Relaxed point defects in Ge2SnPbSe4 (Pm)

Each is one defect in a periodic cell, named by the atoms that it adds and removes. Nearby atoms may have rearranged, and its site needn't be the most stable one. Unless it was free, the lattice is the bulk crystal's, which may come from another functional.

One interstitial H atom (Ge12HPb6Se24Sn6, charge +1), loosely relaxed in r2SCAN+rVV10:
49
Lattice="0.0028 -4.0024 -9.0865 0 -12.0071 0 -11.4088 0 -4.6006" pbc="T T T"
Ge -10.076 -12.088 -12.844
Ge -10.141 -8.084 -12.768
Ge -10.127 -4.124 -12.766
Se -9.888 -14.138 -11.152
Se -9.866 -10.108 -11.178
Se -9.863 -6.155 -11.05
Sn -7.196 -14.201 -10.849
Sn -7.174 -10.106 -10.817
Sn -7.147 -6.165 -10.776
Se -4.041 -13.836 -9.555
Se -4.004 -9.857 -9.574
Se -4.02 -5.858 -9.567
H -10.583 -12.098 -9.196
Se -7.32 -12.201 -8.861
Se -7.327 -4.18 -8.867
Se -7.326 -8.215 -8.832
Ge -9.947 -4.118 -8.452
Ge -9.958 -8.057 -8.416
Ge -9.591 -12.119 -8.016
Pb -4.282 -7.868 -7.469
Pb -4.274 -3.864 -7.471
Pb -4.211 -11.853 -7.428
Se -1.393 -11.916 -7.02
Se -1.418 -7.921 -7.027
Se -1.413 -3.92 -7.038
Se -9.863 -6.106 -6.721
Se -9.832 -2.099 -6.69
Se -9.85 -10.177 -6.628
Sn -7.178 -6.139 -6.224
Sn -7.102 -10.15 -6.124
Sn -7.084 -2.168 -6.122
Ge -1.426 -13.976 -5.307
Ge -1.422 -9.949 -5.298
Ge -1.445 -5.962 -5.305
Se -4.012 -9.852 -5.018
Se -4.022 -5.853 -5.04
Se -4.012 -1.849 -5.023
Se -7.391 -8.173 -4.291
Se -7.392 -4.201 -4.289
Se -7.361 -12.214 -4.238
Pb -4.274 -11.871 -2.9
Pb -4.278 -7.854 -2.916
Pb -4.264 -3.873 -2.919
Se -1.445 -11.906 -2.508
Se -1.425 -7.906 -2.539
Se -1.414 -3.888 -2.531
Ge -1.47 -9.941 -0.815
Ge -1.423 -5.936 -0.835
Ge -1.447 -1.927 -0.812

One interstitial H atom (Ge12HPb6Se24Sn6, charge -1), loosely relaxed in r2SCAN+rVV10:
49
Lattice="0.0028 -4.0024 -9.0865 0 -12.0071 0 -11.4088 0 -4.6006" pbc="T T T"
Ge -9.988 -12.056 -12.859
Ge -10.087 -8.057 -12.802
Ge -10.068 -4.047 -12.806
Se -9.922 -14.073 -11.144
Se -9.913 -10.1 -11.147
Se -9.894 -6.093 -11.125
Sn -7.222 -14.12 -10.707
Sn -7.219 -10.121 -10.706
Sn -7.193 -6.121 -10.683
Se -4.084 -9.822 -9.653
Ge -1.495 -5.976 -9.587
Se -4.078 -13.876 -9.53
Se -4.088 -5.901 -9.525
Se -7.45 -12.163 -8.785
Se -7.406 -8.171 -8.784
Se -7.402 -4.147 -8.789
Ge -10.121 -8.073 -8.215
Ge -10.153 -4.047 -8.214
Ge -10.183 -12.074 -8.104
Pb -4.426 -11.838 -7.512
Se -1.515 -11.805 -7.422
Pb -4.283 -7.92 -7.405
Pb -4.297 -3.886 -7.396
Se -1.465 -4.072 -7.299
Se -1.465 -7.876 -7.17
Se -9.903 -6.09 -6.557
Se -9.899 -10.087 -6.488
Se -9.914 -2.105 -6.49
Sn -7.196 -10.129 -6.156
Sn -7.187 -6.092 -6.195
Sn -7.213 -2.106 -6.171
Ge -1.46 -13.563 -5.524
Ge -1.426 -5.963 -5.527
Ge -1.448 -10.322 -5.362
Se -4.017 -1.767 -5.086
Se -4 -9.938 -4.997
Se -4.044 -5.889 -5.031
H -1.48 -11.998 -4.723
Se -7.331 -8.153 -4.266
Se -7.365 -4.163 -4.255
Se -7.358 -12.161 -4.234
Pb -4.237 -3.836 -2.965
Pb -4.276 -11.912 -2.852
Pb -4.264 -7.905 -2.906
Se -1.444 -7.949 -2.453
Se -1.433 -3.89 -2.518
Se -1.458 -11.901 -2.161
Ge -1.477 -5.902 -0.839
Ge -1.474 -9.938 -0.597

One interstitial H atom (Ge12HPb6Se24Sn6, atomic moments summing to 0.6 μB), loosely relaxed in r2SCAN+rVV10:
49
Lattice="0.0028 -4.0024 -9.0865 0 -12.0071 0 -11.4088 0 -4.6006" pbc="T T T"
Ge -9.881 -12.127 -13.022
Ge -9.952 -4.126 -12.962
Ge -10.027 -8.112 -12.814
Se -9.826 -14.138 -11.353
Se -9.876 -10.111 -11.185
Se -9.851 -6.086 -11.19
Sn -7.165 -14.136 -10.77
Sn -7.175 -6.137 -10.757
Sn -7.228 -10.143 -10.727
Se -4.012 -13.842 -9.563
Se -3.998 -5.838 -9.569
Se -4.012 -9.857 -9.547
H -10.62 -12.895 -9.273
Se -7.351 -4.157 -8.866
Se -7.456 -12.213 -8.815
Se -7.35 -8.171 -8.817
Ge -10.028 -4.072 -8.312
Ge -10.045 -8.011 -8.239
Ge -9.97 -12.14 -8.002
Pb -4.263 -3.85 -7.45
Pb -4.264 -11.874 -7.418
Pb -4.273 -7.855 -7.448
Se -1.424 -11.911 -7.065
Se -1.414 -7.901 -7.068
Se -1.412 -3.919 -7.08
Se -9.847 -6.032 -6.605
Se -9.845 -2.192 -6.55
Se -9.888 -9.853 -6.391
Sn -7.171 -10.109 -6.247
Sn -7.147 -6.093 -6.239
Sn -7.126 -2.161 -6.187
Ge -1.414 -13.954 -5.368
Ge -1.403 -9.946 -5.36
Ge -1.416 -5.93 -5.353
Se -3.999 -9.84 -5.021
Se -3.999 -5.84 -5.022
Se -4.004 -1.846 -5.002
Se -7.323 -12.178 -4.321
Se -7.277 -8.145 -4.315
Se -7.345 -4.192 -4.267
Pb -4.256 -11.846 -2.898
Pb -4.282 -7.843 -2.894
Pb -4.294 -3.86 -2.894
Se -1.371 -11.906 -2.504
Se -1.422 -7.892 -2.496
Se -1.431 -3.91 -2.5
Ge -1.429 -9.942 -0.786
Ge -1.436 -5.937 -0.768
Ge -1.42 -1.953 -0.781
